Relaxed structures from a DFT study of F on O's site in amorphous In-Ga oxide (In:Ga = 1:1)

They can include metastable forms and reference structures, such as a clean host or a free molecule. Learned potentials proposed many of the starting structures, and made any amorphous part.

A periodic cell (FGa36In36O107, charge +1), relaxed in r2SCAN:
180
Lattice="13.1988 0 0 0 13.1988 0 0 0 13.1988" pbc="T T T"
O 6.307 3.495 0.07
Ga 7.467 12.254 0.103
In 12.406 9.699 0.158
In 4.844 10.059 0.245
In 6.982 7.555 0.253
O 0.644 3.811 0.436
Ga 10.512 12.954 0.373
Ga 6.016 1.655 0.489
Ga 5.064 4.76 0.511
O 9.005 6.885 0.621
O 2.324 6.173 0.662
O 2.994 9.045 0.7
O 11.835 11.724 0.827
O 1.543 11.886 1.048
In 8.911 2.851 1.241
O 12.937 1.164 1.296
O 10.934 3.477 1.262
In 12.393 4.977 1.281
O 6.558 9.255 1.364
O 5.822 6.132 1.52
O 9.813 0.926 1.617
O 4.771 0.955 1.71
Ga 10.26 7.552 1.717
Ga 13.189 12.585 1.725
O 3.866 4.04 1.796
O 0.517 9.427 1.813
O 4.054 11.147 1.76
O 11.973 6.872 1.924
O 10.674 9.29 1.895
Ga 2.315 10.31 1.919
O 7.122 12.214 1.906
O 7.214 1.958 2.117
Ga 11.859 2.277 2.311
Ga 3.974 2.337 2.579
In 2.885 5.907 2.638
O 8.276 4.238 2.843
Ga 13.176 8.019 2.885
In 5.258 12.322 2.897
O 12.926 3.708 3.045
Ga 6.962 9.298 3.108
In 8.36 0.284 3.175
O 2.361 1.801 3.295
Ga 5.904 6.298 3.389
O 1.117 6.733 3.495
F 9.827 6.756 3.5
O 12.977 12.331 3.508
Ga 6.884 3.089 3.646
O 4.263 7.125 3.632
O 7.185 7.556 3.734
In 10.642 10.287 3.702
O 9.97 12.256 3.749
Ga 1.272 3.208 3.828
O 2.399 10.119 3.775
O 11.326 1.613 3.873
O 5.107 2.54 4.038
Ga 9.237 4.998 4.13
O 5.723 10.149 4.147
O 2.512 4.523 4.223
O 8.572 9.728 4.156
O 12.456 9.002 4.282
O 6.145 4.832 4.538
Ga 11.49 13.039 4.475
O 8.045 1.947 4.611
O 6.965 12.558 4.62
O 4.227 12.914 4.612
In 4 8.983 4.746
In 0.661 10.82 4.714
O 10.561 4.283 5.106
In 2.499 0.781 5.188
In 8.651 7.861 5.287
O 0.826 2.312 5.436
In 4.263 3.786 5.502
In 1.395 6.213 5.544
O 11.657 11.071 5.489
In 11.95 2.67 5.588
O 8.476 5.84 5.65
In 7.5 10.806 5.716
O 2.553 7.98 5.835
Ga 5.586 13.034 5.82
O 1.369 12.462 5.895
O 11.549 0.543 6.163
O 0.012 4.677 6.317
Ga 7.751 1.878 6.424
Ga 6.879 5.227 6.517
O 10.25 8.343 6.485
In 12.164 9.05 6.493
O 3.243 2.187 6.599
O 5.991 1.372 6.705
O 2.903 5.058 6.697
O 5.502 6.739 6.651
O 4.925 9.525 6.699
O 0.825 10.093 6.733
O 8.097 3.622 6.838
Ga 9.777 4.327 6.808
O 7.624 8.887 6.873
O 5.496 4.161 7.143
O 0.21 7.396 7.054
O 9.064 11.307 7.185
O 6.302 11.811 7.181
In 1.56 3.383 7.273
In 11.053 12.11 7.306
O 11.023 3.048 7.434
Ga 1.919 8.707 7.449
O 3.762 12.587 7.368
Ga 5.991 8.27 7.538
Ga 1.875 11.706 7.485
O 8.758 0.914 7.62
Ga 4.047 6.106 7.685
Ga 4.678 10.98 7.859
O 10.287 5.572 8.047
In 12.372 5.772 7.974
In 9.396 9.363 8.197
O 2.916 10.274 8.176
In 4.509 1.214 8.25
O 11.488 10.202 8.268
Ga 10.223 1.761 8.444
O 7.283 5.587 8.408
O 2.948 7.423 8.419
In 7.842 12.417 8.676
O 0.992 4.836 8.828
O 11.299 0.328 8.922
O 1.072 2.155 8.999
Ga 5.854 4.225 8.999
O 0.931 12.155 9.032
Ga 8.852 6.129 9.111
O 4.413 2.996 9.231
O 4.588 5.56 9.388
O 5.899 8.171 9.361
O 1.1 9.017 9.422
O 6.268 0.392 9.63
O 9.374 7.809 9.595
O 8.263 10.505 9.711
O 4.978 10.814 9.737
Ga 1.498 0.551 9.837
In 1.487 6.867 9.766
O 12.503 6.799 9.855
In 12.855 10.493 9.896
O 3.342 0.57 9.969
O 9.573 2.56 9.96
Ga 0.777 3.646 10.217
In 2.925 9.813 10.282
O 6.773 3.444 10.434
O 8.905 13.068 10.416
Ga 10.74 13.159 10.639
In 6.597 9.645 10.681
In 7.786 1.595 10.796
O 11.211 11.391 10.836
O 8.983 5.443 10.867
In 4.906 6.92 10.855
O 12.386 3.172 11.029
In 4.86 12.641 11.027
In 3.946 2.668 11.172
O 2.909 7.805 11.221
In 10.476 3.889 11.331
O 1.091 5.485 11.379
In 9.539 10.349 11.512
O 0.979 0.274 11.633
O 1.904 2.95 11.557
Ga 12.7 6.516 11.661
Ga 7.408 4.451 11.846
In 9.671 7.263 11.759
O 0.563 10.495 11.833
O 3.272 11.269 11.799
O 8.123 8.788 11.967
O 6.425 5.993 12.079
O 5.407 8.543 12.12
O 10.964 8.87 12.082
O 11.19 0.839 12.197
O 4.852 1.2 12.227
O 3.902 4.617 12.233
O 6.192 11.354 12.259
O 11.311 5.647 12.45
Ga 1.611 11.893 12.391
O 8.808 3.378 12.469
In 0.005 1.946 12.559
Ga 2.069 4.611 12.741
O 0.277 7.832 12.673
O 7.443 0.839 12.78
Ga 2.091 7.789 12.963
O 9.199 11.728 13.042

A periodic cell (FGa36In36O107, charge +1), relaxed in HSE06:
180
Lattice="13.1988 0 0 0 13.1988 0 0 0 13.1988" pbc="T T T"
O 6.273 3.5 0.053
In 12.423 9.699 0.144
Ga 7.453 12.278 0.073
In 6.993 7.543 0.252
In 4.88 10.043 0.277
O 0.622 3.812 0.412
Ga 10.497 12.937 0.367
Ga 6.004 1.672 0.474
Ga 5.042 4.76 0.526
O 9.013 6.902 0.618
O 2.331 6.181 0.672
O 3.01 9.061 0.683
O 11.825 11.713 0.817
O 1.537 11.875 1.029
In 12.374 4.977 1.249
O 12.955 1.15 1.273
In 8.941 2.83 1.273
O 10.961 3.447 1.29
O 6.569 9.225 1.382
O 5.84 6.119 1.519
O 9.747 0.88 1.596
O 4.738 1.014 1.702
Ga 10.273 7.545 1.717
Ga 13.182 12.568 1.708
O 3.857 4.073 1.829
O 0.525 9.411 1.794
O 4.067 11.146 1.762
O 11.987 6.864 1.916
O 10.675 9.273 1.934
Ga 2.319 10.308 1.907
O 7.07 12.254 1.869
O 7.203 1.969 2.102
Ga 11.966 2.305 2.321
Ga 3.958 2.38 2.609
In 2.875 5.925 2.655
O 8.311 4.197 2.88
Ga 13.176 8.023 2.885
In 5.217 12.402 2.851
O 12.979 3.742 3.027
Ga 6.963 9.257 3.127
In 8.334 0.254 3.16
O 2.359 1.844 3.353
Ga 5.915 6.285 3.39
F 9.853 6.718 3.494
O 1.133 6.762 3.517
O 12.969 12.294 3.486
Ga 6.894 3.076 3.648
O 4.277 7.122 3.624
O 7.215 7.521 3.733
In 10.623 10.275 3.714
O 9.959 12.242 3.72
O 11.392 1.586 3.841
O 2.404 10.108 3.762
Ga 1.276 3.253 3.897
O 5.106 2.574 4.048
Ga 9.264 4.981 4.154
O 8.565 9.708 4.172
O 5.738 10.072 4.195
O 2.528 4.554 4.256
O 12.474 9.019 4.28
Ga 11.482 13.007 4.44
O 8.017 1.895 4.606
O 6.164 4.835 4.551
O 6.941 12.514 4.595
O 4.23 12.944 4.594
In 0.675 10.818 4.698
In 3.999 8.97 4.752
O 10.582 4.238 5.121
In 2.512 0.801 5.211
In 8.658 7.849 5.3
O 0.795 2.348 5.481
In 4.279 3.802 5.531
O 11.634 11.068 5.476
In 11.914 2.587 5.609
In 1.411 6.239 5.561
O 8.506 5.835 5.66
In 7.457 10.77 5.711
Ga 5.59 13.021 5.805
O 2.565 7.989 5.852
O 1.387 12.469 5.867
O 11.505 0.508 6.129
O 0.048 4.75 6.338
Ga 7.743 1.871 6.423
Ga 6.902 5.214 6.523
O 10.254 8.358 6.479
In 12.161 9.076 6.478
O 3.231 2.211 6.609
O 5.987 1.351 6.702
O 2.923 5.063 6.722
O 5.509 6.725 6.687
O 4.921 9.517 6.723
O 0.827 10.113 6.715
O 8.126 3.611 6.806
Ga 9.806 4.31 6.821
O 7.626 8.87 6.873
O 0.214 7.45 7.062
O 5.532 4.138 7.153
O 9.036 11.293 7.183
O 6.293 11.802 7.169
In 1.548 3.421 7.283
In 11.009 12.1 7.287
O 11.013 3.003 7.445
O 3.763 12.595 7.356
Ga 5.995 8.268 7.546
Ga 1.902 8.718 7.457
Ga 1.867 11.713 7.467
O 8.732 0.911 7.634
Ga 4.048 6.119 7.711
Ga 4.668 10.985 7.856
In 12.397 5.824 7.978
O 10.326 5.555 8.051
In 4.51 1.222 8.243
In 9.395 9.364 8.193
O 11.488 10.216 8.247
O 2.904 10.289 8.169
O 7.321 5.572 8.403
O 2.932 7.426 8.429
Ga 10.193 1.745 8.472
In 7.827 12.397 8.667
O 0.982 4.849 8.848
O 11.261 0.299 8.912
O 1.06 2.173 8.99
Ga 5.877 4.23 9.01
O 0.921 12.178 9.005
Ga 8.885 6.127 9.107
O 4.464 2.979 9.263
O 4.614 5.568 9.4
O 5.91 8.182 9.369
O 1.108 9.043 9.431
O 6.253 0.368 9.621
O 9.396 7.811 9.581
O 8.257 10.496 9.715
O 4.969 10.81 9.733
Ga 1.492 0.566 9.818
In 1.494 6.888 9.789
O 3.334 0.581 9.946
O 12.528 6.824 9.861
In 12.856 10.519 9.869
O 9.564 2.541 9.996
Ga 0.753 3.649 10.216
In 2.933 9.819 10.267
O 6.821 3.453 10.431
O 8.882 13.069 10.389
Ga 10.712 13.126 10.632
In 6.594 9.657 10.686
In 7.75 1.576 10.758
In 4.936 6.941 10.848
O 11.177 11.357 10.8
O 9.015 5.453 10.86
O 12.366 3.182 11.041
In 4.834 12.64 11.017
In 3.914 2.658 11.176
O 2.934 7.818 11.216
In 10.458 3.892 11.342
O 1.095 5.507 11.387
O 1.885 2.957 11.543
In 9.535 10.321 11.521
O 0.979 0.29 11.614
Ga 12.706 6.532 11.665
In 9.666 7.259 11.76
O 0.516 10.533 11.817
O 3.237 11.288 11.751
Ga 7.398 4.44 11.875
O 8.119 8.775 11.954
O 6.432 5.999 12.07
O 5.424 8.549 12.13
O 10.946 8.855 12.132
O 11.189 0.796 12.184
O 4.831 1.192 12.216
O 3.879 4.581 12.26
O 6.168 11.356 12.259
Ga 1.594 11.902 12.37
In 13.191 1.938 12.54
O 8.827 3.458 12.542
O 11.33 5.652 12.454
O 0.304 7.854 12.649
O 7.416 0.856 12.742
Ga 2.053 4.617 12.743
Ga 2.111 7.789 12.96
O 9.174 11.728 13.012

A periodic cell (FGa36In36O107, charge -1), relaxed in r2SCAN:
180
Lattice="13.1988 0 0 0 13.1988 0 0 0 13.1988" pbc="T T T"
O 6.269 3.484 0.087
Ga 7.473 12.237 0.116
In 12.419 9.655 0.153
In 6.995 7.541 0.253
In 4.869 10.055 0.257
Ga 10.509 12.872 0.322
Ga 6.027 1.648 0.524
O 0.501 3.971 0.478
Ga 5.031 4.75 0.537
O 9.026 6.967 0.629
O 2.397 6.202 0.667
O 3.02 9.05 0.693
O 11.892 11.713 0.741
O 11.131 3.06 0.885
O 1.587 11.88 1.034
In 9.002 2.699 1.202
O 13.133 1.113 1.306
In 12.077 4.98 1.388
O 6.563 9.239 1.367
O 5.836 6.115 1.528
O 9.741 0.741 1.592
O 4.781 0.94 1.746
O 12.051 7.112 1.721
Ga 10.281 7.675 1.722
Ga 0.019 12.528 1.706
O 0.555 9.47 1.807
O 4.071 11.146 1.764
O 3.87 4.035 1.856
O 10.632 9.439 1.869
Ga 2.337 10.317 1.912
O 7.107 12.168 1.912
O 7.237 1.935 2.128
Ga 12.027 2.212 2.274
Ga 4.049 2.338 2.648
In 2.862 5.898 2.66
O 8.494 4.124 2.785
Ga 0.005 8.051 2.868
In 5.258 12.304 2.929
O 12.957 3.622 3.111
Ga 6.962 9.295 3.114
In 8.337 0.253 3.19
Ga 10.132 4.851 3.289
O 2.436 1.796 3.371
Ga 5.916 6.279 3.398
O 1.101 6.735 3.511
F 9.894 7.062 3.533
O 12.943 12.301 3.487
O 4.26 7.101 3.646
Ga 7.048 3.158 3.66
O 7.153 7.562 3.748
O 11.291 1.608 3.789
O 2.408 10.132 3.776
In 10.619 10.272 3.753
O 9.93 12.238 3.833
Ga 1.318 3.179 3.882
O 5.213 2.556 4.067
O 5.697 10.143 4.132
O 8.545 9.723 4.165
O 2.525 4.522 4.253
O 12.486 9.018 4.28
Ga 11.469 13.056 4.446
O 6.217 4.838 4.543
O 8.073 1.899 4.632
O 6.945 12.532 4.622
O 4.229 12.905 4.649
In 3.992 8.97 4.745
In 0.652 10.813 4.713
O 10.583 4.352 4.996
In 2.51 0.768 5.25
In 8.663 7.782 5.252
O 0.812 2.292 5.479
In 11.913 2.724 5.518
In 4.297 3.778 5.507
O 11.67 11.063 5.51
In 1.379 6.216 5.566
In 7.489 10.782 5.723
O 2.526 7.994 5.831
Ga 5.606 13.052 5.829
O 1.355 12.449 5.903
O 8.463 5.94 6.007
O 11.549 0.563 6.123
O 0.008 4.685 6.319
Ga 7.743 1.897 6.433
O 10.244 8.406 6.439
In 12.165 9.056 6.506
O 3.251 2.196 6.627
Ga 9.656 4.5 6.591
Ga 6.864 5.246 6.596
O 5.976 1.382 6.734
O 2.882 5.051 6.705
O 5.463 6.748 6.682
O 4.898 9.543 6.698
O 0.829 10.092 6.745
O 8.044 3.624 6.864
O 7.605 8.896 6.858
O 0.186 7.388 7.076
O 5.431 4.209 7.194
O 9.05 11.317 7.178
O 6.28 11.815 7.185
O 10.893 3.098 7.294
In 1.542 3.385 7.282
In 11.03 12.137 7.282
O 3.717 12.594 7.409
Ga 5.978 8.285 7.525
Ga 1.911 8.701 7.462
Ga 1.853 11.7 7.504
O 8.731 0.912 7.627
Ga 4.036 6.069 7.711
Ga 4.657 10.99 7.872
In 12.331 5.745 7.988
O 10.273 5.506 8.069
In 9.376 9.344 8.165
O 2.903 10.271 8.205
In 4.492 1.217 8.285
O 11.47 10.216 8.266
Ga 10.19 1.839 8.38
O 2.921 7.403 8.415
O 7.196 5.553 8.543
In 7.828 12.421 8.667
O 0.97 4.828 8.836
O 11.26 0.381 8.876
O 1.078 2.165 9.022
O 0.908 12.162 9.043
Ga 5.818 4.221 9.064
Ga 8.832 6.082 9.1
O 4.384 2.984 9.293
O 5.875 8.192 9.35
O 4.517 5.543 9.442
O 1.073 9.014 9.416
O 6.244 0.388 9.634
O 9.352 7.783 9.563
O 8.247 10.495 9.68
O 4.972 10.83 9.745
In 1.46 6.87 9.771
Ga 1.461 0.558 9.87
O 12.488 6.77 9.88
In 12.827 10.492 9.895
O 3.311 0.576 10.01
O 9.57 2.534 9.964
Ga 0.77 3.653 10.244
In 2.872 9.833 10.31
O 8.874 13.049 10.419
O 6.745 3.411 10.477
Ga 10.713 13.192 10.588
In 6.588 9.655 10.676
In 7.777 1.587 10.802
In 4.913 6.944 10.842
O 11.188 11.421 10.796
O 8.947 5.434 10.884
O 12.347 3.19 10.989
In 4.849 12.642 11.046
In 3.877 2.64 11.234
O 2.918 7.822 11.206
In 10.442 3.891 11.333
O 1.101 5.483 11.382
In 9.539 10.335 11.46
O 0.912 0.303 11.647
O 1.829 2.943 11.636
Ga 12.703 6.482 11.695
In 9.679 7.257 11.743
O 0.575 10.503 11.809
O 3.252 11.296 11.798
Ga 7.376 4.432 11.88
O 8.119 8.78 11.935
O 10.978 8.879 12.037
O 6.389 5.98 12.091
O 5.417 8.543 12.124
O 11.155 0.808 12.176
O 4.842 1.183 12.263
O 3.841 4.557 12.294
O 6.19 11.348 12.262
O 11.253 5.669 12.428
Ga 1.582 11.93 12.379
O 8.781 3.354 12.473
In 13.068 2.023 12.606
O 0.326 7.859 12.589
O 7.436 0.82 12.786
Ga 1.999 4.621 12.809
Ga 2.12 7.791 12.955
O 9.18 11.666 13.012

A periodic cell (FGa36In36O107, charge -1), relaxed in HSE06:
180
Lattice="13.1988 0 0 0 13.1988 0 0 0 13.1988" pbc="T T T"
O 6.241 3.485 0.078
In 12.427 9.656 0.145
Ga 7.453 12.254 0.096
In 7.006 7.528 0.251
In 4.901 10.03 0.287
Ga 10.49 12.859 0.323
Ga 6.01 1.655 0.52
O 0.477 3.971 0.456
Ga 5.01 4.74 0.56
O 9.031 6.979 0.626
O 2.399 6.203 0.679
O 3.033 9.056 0.677
O 11.866 11.703 0.756
O 11.144 3.023 0.898
O 1.57 11.865 1.007
In 9.017 2.691 1.225
O 13.151 1.1 1.283
In 12.056 4.973 1.365
O 6.573 9.208 1.381
O 5.849 6.102 1.526
O 9.686 0.717 1.575
O 12.057 7.103 1.73
Ga 10.289 7.663 1.73
O 4.067 11.155 1.739
Ga 0.011 12.517 1.692
O 4.762 0.974 1.754
O 0.559 9.455 1.787
O 3.864 4.051 1.892
O 10.623 9.421 1.901
Ga 2.335 10.315 1.89
O 7.064 12.196 1.888
O 7.227 1.948 2.121
Ga 12.097 2.226 2.273
Ga 4.038 2.357 2.678
In 2.852 5.906 2.675
O 8.53 4.085 2.815
Ga 0.005 8.054 2.867
In 5.226 12.324 2.906
O 13.002 3.634 3.093
Ga 6.95 9.274 3.134
In 8.31 0.236 3.179
Ga 10.167 4.819 3.298
O 2.435 1.823 3.425
Ga 5.921 6.271 3.398
O 1.118 6.763 3.53
F 9.891 7.041 3.535
O 12.943 12.28 3.472
O 4.267 7.099 3.637
Ga 7.054 3.151 3.666
O 11.347 1.585 3.766
O 7.155 7.552 3.769
O 2.407 10.127 3.755
In 10.602 10.27 3.756
O 9.919 12.233 3.807
Ga 1.317 3.207 3.941
O 5.207 2.584 4.085
O 5.669 10.12 4.117
O 8.532 9.717 4.179
O 2.531 4.545 4.282
O 12.5 9.038 4.274
Ga 11.465 13.03 4.42
O 6.24 4.839 4.541
O 8.043 1.861 4.631
O 6.941 12.496 4.616
O 4.24 12.927 4.638
In 3.985 8.966 4.736
In 0.664 10.817 4.696
O 10.613 4.311 5.005
In 2.529 0.78 5.271
In 8.668 7.775 5.26
O 0.786 2.322 5.522
In 11.883 2.652 5.538
In 4.306 3.787 5.535
O 11.651 11.069 5.492
In 1.399 6.235 5.577
In 7.499 10.776 5.733
O 2.542 7.998 5.843
Ga 5.615 13.038 5.822
O 1.381 12.451 5.878
O 8.489 5.944 6.029
O 11.521 0.535 6.099
O 0.044 4.749 6.342
Ga 7.733 1.893 6.434
O 10.245 8.436 6.426
In 12.164 9.079 6.485
O 3.24 2.213 6.639
Ga 9.684 4.493 6.593
Ga 6.89 5.236 6.606
O 5.974 1.36 6.737
O 2.906 5.054 6.726
O 5.478 6.736 6.715
O 4.907 9.539 6.697
O 0.831 10.107 6.722
O 8.068 3.619 6.831
O 7.613 8.897 6.858
O 0.191 7.438 7.077
O 5.465 4.188 7.199
O 9.043 11.316 7.189
O 6.285 11.805 7.18
O 10.88 3.065 7.302
In 1.534 3.417 7.293
In 11.013 12.131 7.273
O 3.727 12.599 7.4
Ga 5.987 8.289 7.523
Ga 1.895 8.707 7.461
Ga 1.853 11.703 7.487
O 8.702 0.916 7.646
Ga 4.039 6.085 7.732
Ga 4.657 10.99 7.861
In 12.361 5.793 7.993
O 10.315 5.501 8.062
In 9.384 9.348 8.165
O 11.481 10.228 8.244
O 2.9 10.277 8.181
In 4.495 1.224 8.284
Ga 10.163 1.831 8.405
O 2.905 7.404 8.421
O 7.233 5.536 8.543
In 7.817 12.409 8.669
O 11.226 0.361 8.87
O 0.964 4.838 8.857
O 1.066 2.179 9.014
O 0.903 12.18 9.015
Ga 5.84 4.225 9.072
Ga 8.868 6.081 9.091
O 4.431 2.97 9.323
O 4.546 5.552 9.449
O 5.881 8.205 9.35
O 1.089 9.042 9.427
O 9.376 7.785 9.547
O 6.228 0.366 9.636
O 8.242 10.489 9.685
O 4.963 10.821 9.737
In 1.471 6.89 9.794
Ga 1.457 0.571 9.851
O 12.519 6.797 9.884
In 12.832 10.514 9.873
O 3.304 0.588 9.989
O 9.562 2.517 9.998
Ga 0.749 3.653 10.244
In 2.903 9.829 10.279
O 8.851 13.051 10.404
O 6.786 3.416 10.477
Ga 10.687 13.163 10.584
In 6.587 9.663 10.677
In 7.745 1.57 10.778
In 4.944 6.959 10.835
O 11.151 11.388 10.754
O 8.981 5.444 10.871
O 12.33 3.197 11.002
In 4.82 12.641 11.041
In 3.852 2.632 11.239
O 2.944 7.831 11.203
In 10.427 3.894 11.343
O 1.106 5.504 11.39
In 9.534 10.311 11.472
O 0.906 0.316 11.624
O 1.815 2.95 11.622
Ga 12.711 6.496 11.7
In 9.678 7.25 11.747
O 3.203 11.31 11.735
O 0.504 10.539 11.805
Ga 7.366 4.422 11.904
O 8.117 8.766 11.919
O 6.406 5.988 12.078
O 5.434 8.547 12.126
O 10.958 8.867 12.083
O 11.154 0.766 12.168
O 4.815 1.175 12.26
O 3.821 4.524 12.326
O 6.162 11.348 12.264
O 11.266 5.677 12.424
Ga 1.555 11.934 12.352
O 8.797 3.425 12.534
In 13.05 2.013 12.594
O 0.346 7.873 12.579
O 7.406 0.832 12.76
Ga 1.982 4.624 12.812
Ga 2.137 7.786 12.952
O 9.154 11.67 12.987
